Relaxed crystal structures

Sr2Bi2O5 (Pnma), relaxed in r2SCAN:
{"group": "Pnma", "cell": {"a": 14.389, "b": 6.184, "c": 7.671}, "sites": [["Sr", "4c", 0.0533, 0.25, 0.1233], ["Sr", "4c", 0.0661, 0.25, 0.6267], ["Bi", "4c", 0.3089, 0.25, 0.3691], ["Bi", "4c", 0.3162, 0.25, 0.8837], ["O", "4c", 0.2582, 0.25, 0.6283], ["O", "8d", 0.0863, 0.5102, 0.3674], ["O", "8d", 0.0928, 0.511, 0.8821]]}

Ag4Bi2O5 (Pnna), relaxed in r2SCAN:
{"group": "Pnna", "cell": {"a": 14.286, "b": 5.836, "c": 8.73}, "sites": [["Ag", "4c", 0.25, 0, 0.0632], ["Ag", "4d", 0.748, 0.25, 0.25], ["Ag", "8e", 0.0795, 0.511, 0.6427], ["Bi", "8e", 0.1114, 0.5039, 0.0845], ["O", "4c", 0.25, 0, 0.563], ["O", "8e", 0.0444, 0.0536, 0.6271], ["O", "8e", 0.115, 0.6359, 0.4185]]}

Bi6MoO12 (R-3), relaxed in r2SCAN:
{"group": "R-3", "cell": {"a": 10.407, "c": 9.354}, "sites": [["Bi", "18f", 0.0472, 0.2387, 0.6599], ["Mo", "3a", 0, 0, 0], ["O", "18f", 0.0412, 0.1694, 0.8837], ["O", "18f", 0.0397, 0.2001, 0.3861]]}

Bi6WO12 (R-3), relaxed in r2SCAN:
{"group": "R-3", "cell": {"a": 10.446, "c": 9.353}, "sites": [["Bi", "18f", 0.0466, 0.2374, 0.6599], ["W", "3a", 0, 0, 0], ["O", "18f", 0.0409, 0.1686, 0.8835], ["O", "18f", 0.0393, 0.1994, 0.3861]]}

Bi14WO24 (P1), relaxed in r2SCAN:
{"group": "P1", "cell": {"a": 8.773, "b": 8.8, "c": 10.597, "alpha": 114.23, "beta": 114.21, "gamma": 89.84}, "sites": [["Bi", "1a", 0, 0, 0], ["Bi", "1a", 0.0245, 0.4951, 0.3381], ["Bi", "1a", 0.0817, 0.9403, 0.6553], ["Bi", "1a", 0.1195, 0.4359, 0.0056], ["Bi", "1a", 0.2098, 0.872, 0.3162], ["Bi", "1a", 0.2791, 0.3493, 0.6588], ["Bi", "1a", 0.3452, 0.7786, 0.0061], ["Bi", "1a", 0.4249, 0.2823, 0.3375], ["Bi", "1a", 0.4896, 0.7442, 0.6555], ["Bi", "1a", 0.6183, 0.6896, 0.3416], ["Bi", "1a", 0.6874, 0.1558, 0.6603], ["Bi", "1a", 0.7745, 0.6607, -0.0007], ["Bi", "1a", 0.8266, 0.0866, 0.3356], ["Bi", "1a", 0.9086, 0.5609, 0.6925], ["W", "1a", 0.54, 0.1918, 0.9698], ["O", "1a", 0.0141, 0.6211, 0.1609], ["O", "1a", 0.0412, 0.033, 0.4832], ["O", "1a", 0.0638, 0.403, 0.5131], ["O", "1a", 0.1016, 0.8205, 0.8466], ["O", "1a", 0.1576, 0.518, 0.846], ["O", "1a", 0.1776, 0.3402, 0.244], ["O", "1a", 0.2252, 0.7109, 0.4849], ["O", "1a", 0.2555, 0.9786, 0.1557], ["O", "1a", 0.3127, 0.6776, 0.1627], ["O", "1a", 0.3793, 0.222, 0.4908], ["O", "1a", 0.4244, 0.3452, 0.0391], ["O", "1a", 0.4349, 0.5921, 0.7539], ["O", "1a", 0.4428, 0.0998, 0.7641], ["O", "1a", 0.5566, 0.8886, 0.494], ["O", "1a", 0.5527, 0.5485, 0.5], ["O", "1a", 0.5371, 0.0273, 0.0267], ["O", "1a", 0.6703, 0.8464, 0.245], ["O", "1a", 0.7538, 0.2874, 0.0369], ["O", "1a", 0.7362, 0.2216, 0.5088], ["O", "1a", 0.7988, 0.7623, 0.8463], ["O", "1a", 0.8593, 0.4635, 0.8468], ["O", "1a", 0.8854, 0.7263, 0.5078], ["O", "1a", 0.9345, 0.0957, 0.7559], ["O", "1a", 0.9517, 0.9145, 0.154]]}
